Relaxed structures from a DFT study of these cases:
- solid Y(C11H20NO2)3 (C11H20NO2 has SMILES COCCN=C(C)C=C([O-])C(C)(C)C); molecular crystal, 2 formula units per primitive cell, hypothetical packing copied from the Er analogue
- gaseous Y(C11H20NO2)3 (C11H20NO2 has SMILES COCCN=C(C)C=C([O-])C(C)(C)C); 2 formula units per primitive cell, hypothetical packing copied from the Er analogue

They can include metastable forms, forms that only their symmetry keeps from distorting, and reference structures, such as a clean host or a free molecule. Many lattices were held, and may come from another functional.

The crystal (Y(C11H20NO2)3), relaxed in rev-vdW-DF2 with the lattice free:
{"group": "P-1", "cell": {"a": 10.009, "b": 10.876, "c": 18.114, "alpha": 103.45, "beta": 96.29, "gamma": 107.16}, "sites": [["C", "2i", 0.0074, 0.8181, 0.6881], ["C", "2i", 0.0091, 0.7711, 0.0417], ["C", "2i", 0.0146, 0.197, 0.8184], ["C", "2i", 0.0203, 0.2995, 0.8948], ["C", "2i", 0.0208, 0.8843, 0.6229], ["C", "2i", 0.0697, 0.7926, 0.4094], ["C", "2i", 0.0895, 0.6323, 0.1227], ["C", "2i", 0.0906, 0.4555, 0.6983], ["C", "2i", 0.1325, 0.8672, 0.7479], ["C", "2i", 0.1402, 0.6964, 0.3698], ["C", "2i", 0.1497, 0.826, 0.8143], ["C", "2i", 0.1637, 0.5511, 0.6542], ["C", "2i", 0.1697, 0.1202, 0.1451], ["C", "2i", 0.1699, 0.4053, 0.9206], ["C", "2i", 0.1901, 0.5751, 0.5299], ["C", "2i", 0.2278, 0.6778, 0.1091], ["C", "2i", 0.2323, 0.3133, 0.3743], ["C", "2i", 0.266, 0.0002, 0.9387], ["C", "2i", 0.2881, 0.8895, 0.8756], ["C", "2i", 0.2927, 0.7417, 0.392], ["C", "2i", 0.3127, 0.7811, 0.9115], ["C", "2i", 0.333, 0.6147, 0.116], ["C", "2i", 0.3379, 0.2428, 0.3499], ["C", "2i", 0.3468, 0.2938, 0.1154], ["C", "2i", 0.3657, 0.0298, 0.311], ["C", "2i", 0.3848, 0.677, 0.3638], ["C", "2i", 0.385, 0.2335, 0.6769], ["C", "2i", 0.4032, 0.3702, 0.5817], ["C", "2i", 0.4043, 0.1343, 0.5409], ["C", "2i", 0.4186, 0.9485, 0.8421], ["C", "2i", 0.4225, 0.4437, 0.1426], ["C", "2i", 0.4529, 0.2633, 0.6077], ["C", "2i", 0.4666, 0.6719, 0.0859], ["H", "2i", 0.0051, 0.7, 0.9863], ["H", "2i", 0.0088, 0.8096, 0.5675], ["H", "2i", 0.0169, 0.2586, 0.5647], ["H", "2i", 0.0235, 0.8348, 0.3671], ["H", "2i", 0.0389, 0.2479, 0.7732], ["H", "2i", 0.0625, 0.0699, 0.3839], ["H", "2i", 0.0722, 0.1812, 0.9676], ["H", "2i", 0.0916, 0.8801, 0.2026], ["H", "2i", 0.0932, 0.1459, 0.8264], ["H", "2i", 0.0993, 0.0895, 0.088], ["H", "2i", 0.1062, 0.1026, 0.1895], ["H", "2i", 0.1135, 0.8509, 0.0573], ["H", "2i", 0.1259, 0.9614, 0.6337], ["H", "2i", 0.1278, 0.368, 0.6877], ["H", "2i", 0.1281, 0.5085, 0.7605], ["H", "2i", 0.1318, 0.6417, 0.6663], ["H", "2i", 0.1473, 0.5234, 0.4684], ["H", "2i", 0.1477, 0.8768, 0.4544], ["H", "2i", 0.1624, 0.6681, 0.5446], ["H", "2i", 0.1695, 0.9595, 0.9612], ["H", "2i", 0.1749, 0.4843, 0.9726], ["H", "2i", 0.1998, 0.453, 0.8748], ["H", "2i", 0.2025, 0.2924, 0.4281], ["H", "2i", 0.2217, 0.7358, 0.9365], ["H", "2i", 0.2221, 0.9447, 0.7393], ["H", "2i", 0.2447, 0.0631, 0.1431], ["H", "2i", 0.2482, 0.3569, 0.9346], ["H", "2i", 0.2545, 0.0826, 0.9155], ["H", "2i", 0.2556, 0.7622, 0.0844], ["H", "2i", 0.2677, 0.1963, 0.66], ["H", "2i", 0.2812, 0.5837, 0.6745], ["H", "2i", 0.2863, 0.3356, 0.5645], ["H", "2i", 0.2865, 0.2634, 0.0554], ["H", "2i", 0.2876, 0.1016, 0.5221], ["H", "2i", 0.2899, 0.4216, 0.3882], ["H", "2i", 0.3079, 0.6027, 0.5414], ["H", "2i", 0.3162, 0.9249, 0.3105], ["H", "2i", 0.3274, 0.6996, 0.8674], ["H", "2i", 0.3395, 0.8377, 0.4358], ["H", "2i", 0.3579, 0.042, 0.9874], ["H", "2i", 0.3674, 0.2606, 0.295], ["H", "2i", 0.3769, 0.0346, 0.2515], ["H", "2i", 0.4093, 0.8253, 0.9572], ["H", "2i", 0.4119, 0.0323, 0.8192], ["H", "2i", 0.4167, 0.3245, 0.7258], ["H", "2i", 0.4184, 0.1564, 0.6967], ["H", "2i", 0.4225, 0.238, 0.1182], ["H", "2i", 0.4308, 0.0523, 0.5582], ["H", "2i", 0.432, 0.871, 0.7949], ["H", "2i", 0.4362, 0.305, 0.8709], ["H", "2i", 0.4365, 0.4638, 0.6289], ["H", "2i", 0.4368, 0.2848, 0.395], ["H", "2i", 0.4496, 0.3929, 0.5318], ["H", "2i", 0.4521, 0.1493, 0.4903], ["H", "2i", 0.4668, 0.7637, 0.0707], ["H", "2i", 0.4732, 0.5999, 0.0334], ["H", "2i", 0.4737, 0.0701, 0.3479], ["H", "2i", 0.4843, 0.0126, 0.1125], ["H", "2i", 0.4847, 0.4693, 0.202], ["H", "2i", 0.4994, 0.4699, 0.1049], ["N", "2i", 0.0651, 0.5819, 0.3183], ["N", "2i", 0.109, 0.2792, 0.3123], ["N", "2i", 0.3157, 0.5103, 0.1439], ["O", "2i", 0.0454, 0.5335, 0.1518], ["O", "2i", 0.0509, 0.7349, 0.8308], ["O", "2i", 0.1277, 0.4867, 0.5731], ["O", "2i", 0.2485, 0.2611, 0.166], ["O", "2i", 0.2767, 0.1023, 0.3403], ["O", "2i", 0.3425, 0.5626, 0.3111], ["Y", "2i", 0.1476, 0.4339, 0.2249]]}

A free molecule (33 C, 60 H, 3 N, 6 O and 1 Y atoms), relaxed in rev-vdW-DF2:
103
pbc="F F F"
H 3.772 -1.216 2.318
H -3.548 2.788 1.525
H 1.939 -1.284 -4.57
H 0.897 3.878 4.599
H -0.583 3.645 3.602
H 0.505 5.036 3.28
H -2.907 -3.733 4.053
H -3.218 -3.516 2.297
H -4.408 -2.908 3.504
H 4.392 1.712 1.165
H 4.464 0.76 2.661
H 3.38 2.178 2.551
H -3.533 2.213 3.565
H -1.935 1.82 4.238
H -3.121 0.525 3.99
H 1.061 -4.264 -3.254
H 1.405 -3.34 -4.735
H -0.272 -3.731 -4.299
H -4.208 -2.032 0.338
H -3.986 -0.708 -0.869
H -3.452 -0.477 0.836
H 4.645 -3.178 1.934
H 4.008 -4.733 2.513
H 3.644 -3.241 3.414
H 1.874 -3.969 -0.485
H 3.03 -5.143 0.217
H 3.599 -3.544 -0.343
H 0.431 -4.18 1.644
H 1.172 -3.908 3.244
H 1.62 -5.348 2.292
H -1.293 3.284 -2.281
H -1.512 4.534 -1.023
H -2.44 4.633 -2.544
H -3.156 1.605 -2.757
H -4.278 2.969 -3.039
H -4.7 1.7 -1.859
H -3.711 4.658 0.277
H -5.014 3.48 -0.052
H -4.602 4.718 -1.261
H 1.141 2.889 -2.973
H 0.69 2.387 -4.622
H 2.152 3.38 -4.365
H 3.609 0.012 -5.092
H 2.129 0.648 -5.866
H 3.524 1.716 -5.584
H 4.209 0.682 -2.722
H 3.214 1.872 -1.844
H 4.2 2.391 -3.243
H 0.722 4.207 1
H -0.29 2.779 1.386
H -1.181 -2.356 2.073
H -0.809 -2.443 3.826
H 1.227 2.437 -0.538
H 2.646 2.78 0.462
H -0.872 0.034 3.982
H 0.351 -0.556 2.847
H -0.419 -3.565 -0.627
H -0.923 -4.02 -2.275
H -2.792 -2.37 -2.173
H -2.89 -3.596 -0.856
O 1.256 3.163 2.725
O -2.725 -1.772 3.341
O 0.94 -1.886 0.738
O -1.649 1.308 -0.748
O 0.952 0.584 -2.021
C 2.864 -0.976 1.77
C -2.805 2.083 1.159
C 1.403 -1.065 -3.65
C 2.679 0.421 1.488
C -2.211 1.237 2.157
C 0.629 -2.136 -3.114
C 2.071 -2.036 1.359
C -2.509 2.106 -0.197
C 1.525 0.214 -3.116
N 1.664 0.903 0.8
N -1.278 0.343 1.891
N -0.11 -2.031 -2.023
O -2.244 -1.702 -0.279
C 0.475 3.973 3.589
C -3.339 -3.049 3.296
C 3.789 1.32 2.002
C -2.733 1.462 3.566
C 0.71 -3.438 -3.893
C -3.557 -1.198 0.021
C 3.775 -3.661 2.404
C 2.767 -4.074 0.149
C 1.36 -4.279 2.223
C -2.03 3.939 -1.793
C -3.866 2.291 -2.274
C -4.179 4.038 -0.504
C 1.541 2.565 -3.944
C 2.94 0.884 -5.16
C 3.576 1.577 -2.838
C 0.745 3.166 1.391
C -1.328 -1.847 3.045
C 1.637 2.334 0.483
C -0.735 -0.446 2.999
C -0.875 -3.182 -1.561
C -2.295 -2.754 -1.26
C 2.507 -3.499 1.557
C -3.164 3.102 -1.167
C 2.394 1.292 -3.787
Y -0.17 -0.267 -0.303

A free molecule (33 C, 60 H, 3 N, 6 O and 1 Y atoms), relaxed in rev-vdW-DF2:
103
pbc="F F F"
H 3.701 -1.389 2.544
H -3.442 2.813 1.479
H 1.5 -1.02 -4.842
H 0.723 3.897 4.515
H -0.631 3.772 3.336
H 0.61 5.054 3.143
H -4.359 -2.777 3.664
H -2.864 -3.613 4.21
H -3.203 -3.443 2.455
H 3.385 2.023 2.762
H 4.513 1.513 1.486
H 4.4 0.567 2.983
H -3.395 2.317 3.538
H -1.805 1.9 4.214
H -3.023 0.629 3.997
H 0.776 -4.082 -3.74
H 0.781 -3 -5.15
H -0.756 -3.454 -4.382
H -4.12 -2.051 0.415
H -3.918 -0.72 -0.787
H -3.354 -0.501 0.911
H 4.552 -3.368 2.181
H 3.837 -4.914 2.685
H 3.447 -3.428 3.584
H 1.945 -4.05 -0.445
H 3.021 -5.26 0.318
H 3.663 -3.665 -0.17
H 0.343 -4.248 1.581
H 0.986 -4.041 3.232
H 1.454 -5.468 2.269
H -4.95 3.397 -0.125
H -4.565 4.622 -1.356
H -3.684 4.619 0.188
H -1.466 4.523 -1.076
H -2.379 4.581 -2.609
H -1.204 3.263 -2.315
H -4.577 1.605 -1.912
H -3.02 1.531 -2.789
H -4.167 2.867 -3.104
H 4.195 0.614 -3.088
H 3.381 1.753 -1.985
H 4.212 2.363 -3.447
H 0.568 2.639 -4.37
H 1.242 2.968 -2.754
H 2.102 3.539 -4.214
H 1.747 0.978 -5.934
H 3.259 0.183 -5.408
H 3.235 1.931 -5.729
H 0.97 4.144 0.923
H -0.142 2.768 1.209
H -1.153 -2.324 2.154
H -0.748 -2.374 3.901
H 1.568 2.326 -0.521
H 2.879 2.635 0.628
H -0.764 0.109 3.994
H 0.434 -0.542 2.868
H -0.311 -3.518 -0.661
H -0.862 -3.998 -2.286
H -2.783 -2.399 -2.102
H -2.791 -3.628 -0.784
O 1.256 3.11 2.712
O -2.659 -1.677 3.437
O 0.977 -1.957 0.751
O -1.546 1.282 -0.762
O 1.094 0.568 -1.965
C 2.846 -1.117 1.93
C -2.699 2.1 1.129
C 1.142 -0.888 -3.824
C 2.728 0.285 1.642
C -2.102 1.28 2.146
C 0.418 -1.986 -3.274
C 2.057 -2.149 1.445
C -2.412 2.085 -0.229
C 1.454 0.302 -3.175
N 1.791 0.802 0.874
N -1.182 0.368 1.898
N -0.107 -1.981 -2.061
O -2.167 -1.719 -0.234
C 0.444 4.005 3.458
C -3.297 -2.944 3.441
C 3.816 1.147 2.258
C -2.613 1.547 3.552
C 0.296 -3.195 -4.186
C -3.473 -1.216 0.093
C 3.639 -3.836 2.579
C 2.787 -4.185 0.25
C 1.23 -4.39 2.215
C -4.128 3.97 -0.583
C -1.961 3.906 -1.845
C -3.751 2.209 -2.325
C 3.6 1.541 -3.041
C 1.503 2.716 -3.791
C 2.649 1.095 -5.314
C 0.903 3.11 1.328
C -1.269 -1.788 3.115
C 1.858 2.229 0.54
C -0.648 -0.402 3.024
C -0.818 -3.157 -1.575
C -2.236 -2.771 -1.213
C 2.44 -3.627 1.647
C -3.082 3.05 -1.221
C 2.297 1.397 -3.853
Y -0.07 -0.288 -0.278
